Relaxed structures: Fm-3m CdO(100) on P4mm BaTiO3(110)

6 cells of CdO(100) on 3 of BaTiO3(110), with [011] along [1-11]; the film is strained by +4.1% and −1.5% in the plane and −1.1% along its normal. The learned potential PET-MAD placed the film on the substrate, for up to three pairs of terminations. DFT then relaxed up to 6 Å on each side of the interface, with the rest of the substrate held and the rest of the film rigid, and the same atoms of each slab alone.

The interface (21 Ba, 60 Cd, 123 O and 21 Ti atoms), relaxed in r2SCAN+rVV10:
225
Lattice="4.0379 5.6231 0 -8.0758 5.6231 0 0 0 56" pbc="T T F"
O -6.103 7.019 6.968
O -2.065 7.019 6.968
O 1.973 7.019 6.968
Ba -4.04 5.618 7.99
Ba -0.002 5.618 7.99
Ba -4.04 11.241 7.99
Ti -1.979 2.592 8.232
O -4.111 2.929 8.151
O -0.074 2.929 8.151
Ti -6.017 8.215 8.232
Ti -1.979 8.215 8.232
O -4.111 8.552 8.151
O -6.12 4.353 9.475
O -2.082 4.353 9.475
O 1.956 4.353 9.475
O -2.053 1.456 9.639
O -6.091 7.079 9.639
O -2.053 7.079 9.639
Ti -5.972 5.542 10.945
Ti -1.935 5.542 10.945
Ti 2.103 5.542 10.945
O -4.129 5.612 10.943
O -0.091 5.612 10.943
O 3.947 5.612 10.943
Ba 0.016 2.79 10.989
Ba -4.022 8.413 10.989
Ba 0.016 8.413 10.989
O -2.063 4.217 12.371
O 1.974 4.217 12.371
O -6.101 7.029 12.371
O -2.063 7.029 12.371
O 1.974 7.029 12.371
O -2.063 9.841 12.371
Ti -1.951 2.812 13.777
O -0.085 2.812 13.777
Ba -8.063 5.623 13.777
Ba -4.025 5.623 13.777
Ba 0.013 5.623 13.777
Ti -5.989 8.435 13.777
O -4.123 8.435 13.777
Ti -1.951 8.435 13.777
O -0.085 8.435 13.777
O -2.063 4.217 15.182
O 1.974 4.217 15.182
O -6.101 7.029 15.182
O -2.063 7.029 15.182
O 1.974 7.029 15.182
O -2.063 9.841 15.182
Ba -4.025 2.812 16.588
Ba 0.013 2.812 16.588
Ti -5.989 5.623 16.588
O -4.123 5.623 16.588
Ti -1.951 5.623 16.588
O -0.085 5.623 16.588
Ti 2.087 5.623 16.588
O 3.953 5.623 16.588
Ba -4.025 8.435 16.588
O -2.063 4.217 17.994
O 1.974 4.217 17.994
O -6.101 7.029 17.994
O -2.063 7.029 17.994
O 1.974 7.029 17.994
O -2.063 9.841 17.994
Ti -1.951 2.812 19.4
O -0.085 2.812 19.4
Ba -8.063 5.623 19.4
Ba -4.025 5.623 19.4
Ba 0.013 5.623 19.4
Ti -5.989 8.435 19.4
O -4.123 8.435 19.4
Ti -1.951 8.435 19.4
O -0.085 8.435 19.4
O -2.06 1.459 20.798
O 1.974 4.219 20.835
O -2.059 4.254 20.79
O -6.101 7.034 20.796
O -2.074 7.073 20.772
O -2.064 9.858 20.845
Ba -4.07 8.465 22.148
Ba -0.003 2.82 22.236
Ti -1.942 5.536 22.19
Ti -5.98 5.587 22.192
O -4.133 5.627 22.214
O 3.965 5.642 22.24
O -0.092 5.667 22.242
Ba 0.03 8.405 22.172
Ti 2.104 5.615 22.318
O -6.074 7.144 23.543
O -2.173 7.086 23.53
O -1.98 1.454 23.628
O -2.031 4.27 23.567
O 1.989 4.322 23.708
O -6.092 4.366 23.721
Ti -2.123 8.312 24.84
O -0.093 8.469 24.885
Ti -5.978 8.22 25.004
Ba -3.96 5.547 25.058
Ba -0.042 0.103 25.166
Ti -2.337 2.661 25.187
Ba -0.16 5.485 25.165
O -4.03 8.664 25.16
O 0.282 2.896 25.438
O -5.87 6.799 26.116
O -1.939 7.186 26.197
O -2.15 4.046 26.381
O 1.796 6.898 26.355
Cd -0.003 2.897 27.778
O 0.081 0.5 28.135
O 2.232 3.398 28.175
O -5.298 4.122 28.164
Cd -2.87 4.815 28.22
O -0.351 5.246 28.207
Cd 1.886 5.635 28.187
Cd -5.643 6.532 28.233
Cd -1.063 7.455 28.157
Cd -3.58 9.277 28.158
O -3.395 6.972 28.443
Cd 0.121 0.494 30.437
O -0.266 2.819 30.356
Cd 2.126 3.29 30.449
O -2.892 4.591 30.443
Cd -0.51 5.14 30.446
Cd -2.539 2.343 30.521
Cd -5.286 4.206 30.453
O 1.824 5.704 30.496
O -5.655 6.559 30.525
O -0.792 7.51 30.453
O -3.593 9.395 30.508
Cd -3.278 7.042 30.58
O 0.122 0.473 32.785
O -2.57 2.347 32.785
Cd -0.214 2.816 32.785
O 2.141 3.284 32.785
O -5.262 4.222 32.785
Cd -2.906 4.69 32.785
O -0.551 5.159 32.785
Cd 1.805 5.627 32.785
Cd -5.598 6.565 32.785
O -3.243 7.033 32.785
Cd -0.887 7.502 32.785
Cd -3.579 9.376 32.785
Cd 0.122 0.473 35.113
Cd -2.57 2.347 35.113
O -0.214 2.816 35.113
Cd 2.141 3.284 35.113
Cd -5.262 4.222 35.113
O -2.906 4.69 35.113
Cd -0.551 5.159 35.113
O 1.805 5.627 35.113
O -5.598 6.565 35.113
Cd -3.243 7.033 35.113
O -0.887 7.502 35.113
O -3.579 9.376 35.113
O 0.122 0.473 37.44
O -2.57 2.347 37.44
Cd -0.214 2.816 37.44
O 2.141 3.284 37.44
O -5.262 4.222 37.44
Cd -2.906 4.69 37.44
O -0.551 5.159 37.44
Cd 1.805 5.627 37.44
Cd -5.598 6.565 37.44
O -3.243 7.033 37.44
Cd -0.887 7.502 37.44
Cd -3.579 9.376 37.44
Cd 0.122 0.473 39.768
Cd -2.57 2.347 39.768
O -0.214 2.816 39.768
Cd 2.141 3.284 39.768
Cd -5.262 4.222 39.768
O -2.906 4.69 39.768
Cd -0.551 5.159 39.768
O 1.805 5.627 39.768
O -5.598 6.565 39.768
Cd -3.243 7.033 39.768
O -0.887 7.502 39.768
O -3.579 9.376 39.768
O 0.122 0.473 42.095
O -2.57 2.347 42.095
Cd -0.214 2.816 42.095
O 2.141 3.284 42.095
O -5.262 4.222 42.095
Cd -2.906 4.69 42.095
O -0.551 5.159 42.095
Cd 1.805 5.627 42.095
Cd -5.598 6.565 42.095
O -3.243 7.033 42.095
Cd -0.887 7.502 42.095
Cd -3.579 9.376 42.095
Cd 0.122 0.473 44.423
Cd -2.57 2.347 44.423
O -0.214 2.816 44.423
Cd 2.141 3.284 44.423
Cd -5.262 4.222 44.423
O -2.906 4.69 44.423
Cd -0.551 5.159 44.423
O 1.805 5.627 44.423
O -5.598 6.565 44.423
Cd -3.243 7.033 44.423
O -0.887 7.502 44.423
O -3.579 9.376 44.423
O 0.121 0.474 46.724
O -2.571 2.348 46.724
Cd -0.213 2.815 46.732
O 2.14 3.285 46.724
O -5.263 4.222 46.724
Cd -2.905 4.69 46.732
O -0.552 5.16 46.724
Cd 1.806 5.627 46.732
Cd -5.597 6.564 46.732
O -3.244 7.034 46.724
Cd -0.886 7.501 46.732
Cd -3.578 9.376 46.732
Cd 0.125 0.474 49.027
Cd -2.567 2.348 49.027
O -0.216 2.815 49.038
Cd 2.144 3.285 49.027
Cd -5.259 4.223 49.027
O -2.908 4.69 49.038
Cd -0.548 5.16 49.027
O 1.803 5.627 49.038
O -5.599 6.564 49.038
Cd -3.24 7.034 49.027
O -0.889 7.502 49.038
O -3.581 9.376 49.038

The strained slab of Fm-3m CdO(100) alone (60 Cd and 60 O atoms), relaxed in r2SCAN+rVV10:
120
Lattice="4.0379 5.6231 0 -8.0758 5.6231 0 0 0 34.56" pbc="T T F"
O 0.124 0.463 6.845
O -2.568 2.337 6.845
O 2.143 3.275 6.845
O -5.26 4.212 6.845
O -0.549 5.149 6.845
O -3.241 7.023 6.845
Cd -0.208 2.807 6.856
Cd -2.9 4.681 6.856
Cd 1.811 5.618 6.856
Cd -5.592 6.556 6.856
Cd -0.881 7.493 6.856
Cd -3.573 9.367 6.856
Cd 0.126 0.462 9.152
Cd -2.566 2.336 9.152
O -0.212 2.806 9.159
Cd 2.145 3.274 9.152
Cd -5.258 4.211 9.152
O -2.904 4.68 9.159
Cd -0.547 5.148 9.152
O 1.806 5.618 9.159
O -5.596 6.555 9.159
Cd -3.239 7.022 9.152
O -0.886 7.492 9.159
O -3.577 9.366 9.159
O 0.125 0.462 11.461
O -2.567 2.337 11.461
Cd -0.211 2.805 11.461
O 2.144 3.274 11.461
O -5.259 4.211 11.461
Cd -2.903 4.68 11.461
O -0.548 5.148 11.461
Cd 1.808 5.617 11.461
Cd -5.595 6.554 11.461
O -3.24 7.023 11.461
Cd -0.884 7.491 11.461
Cd -3.576 9.366 11.461
Cd 0.125 0.462 13.789
Cd -2.567 2.337 13.789
O -0.211 2.805 13.789
Cd 2.144 3.274 13.789
Cd -5.259 4.211 13.789
O -2.903 4.68 13.789
Cd -0.548 5.148 13.789
O 1.808 5.617 13.789
O -5.595 6.554 13.789
Cd -3.24 7.023 13.789
O -0.884 7.491 13.789
O -3.576 9.366 13.789
O 0.125 0.462 16.117
O -2.567 2.337 16.117
Cd -0.211 2.805 16.117
O 2.144 3.274 16.117
O -5.259 4.211 16.117
Cd -2.903 4.68 16.117
O -0.548 5.148 16.117
Cd 1.808 5.617 16.117
Cd -5.595 6.554 16.117
O -3.24 7.023 16.117
Cd -0.884 7.491 16.117
Cd -3.576 9.366 16.117
Cd 0.125 0.462 18.444
Cd -2.567 2.337 18.444
O -0.211 2.805 18.444
Cd 2.144 3.274 18.444
Cd -5.259 4.211 18.444
O -2.903 4.68 18.444
Cd -0.548 5.148 18.444
O 1.808 5.617 18.444
O -5.595 6.554 18.444
Cd -3.24 7.023 18.444
O -0.884 7.491 18.444
O -3.576 9.366 18.444
O 0.125 0.462 20.772
O -2.567 2.337 20.772
Cd -0.211 2.805 20.772
O 2.144 3.274 20.772
O -5.259 4.211 20.772
Cd -2.903 4.68 20.772
O -0.548 5.148 20.772
Cd 1.808 5.617 20.772
Cd -5.595 6.554 20.772
O -3.24 7.023 20.772
Cd -0.884 7.491 20.772
Cd -3.576 9.366 20.772
Cd 0.125 0.462 23.099
Cd -2.567 2.337 23.099
O -0.211 2.805 23.099
Cd 2.144 3.274 23.099
Cd -5.259 4.211 23.099
O -2.903 4.68 23.099
Cd -0.548 5.148 23.099
O 1.808 5.617 23.099
O -5.595 6.554 23.099
Cd -3.24 7.023 23.099
O -0.884 7.491 23.099
O -3.576 9.366 23.099
O 0.124 0.463 25.4
O -2.568 2.338 25.4
Cd -0.21 2.805 25.408
O 2.143 3.275 25.4
O -5.26 4.212 25.4
Cd -2.902 4.679 25.408
O -0.549 5.149 25.4
Cd 1.809 5.617 25.408
Cd -5.594 6.554 25.408
O -3.241 7.024 25.4
Cd -0.883 7.491 25.408
Cd -3.575 9.365 25.408
Cd 0.128 0.463 27.703
Cd -2.564 2.338 27.703
O -0.213 2.805 27.714
Cd 2.147 3.275 27.703
Cd -5.256 4.212 27.703
O -2.905 4.68 27.714
Cd -0.545 5.149 27.703
O 1.806 5.617 27.714
O -5.597 6.554 27.714
Cd -3.237 7.024 27.703
O -0.886 7.491 27.714
O -3.578 9.366 27.714
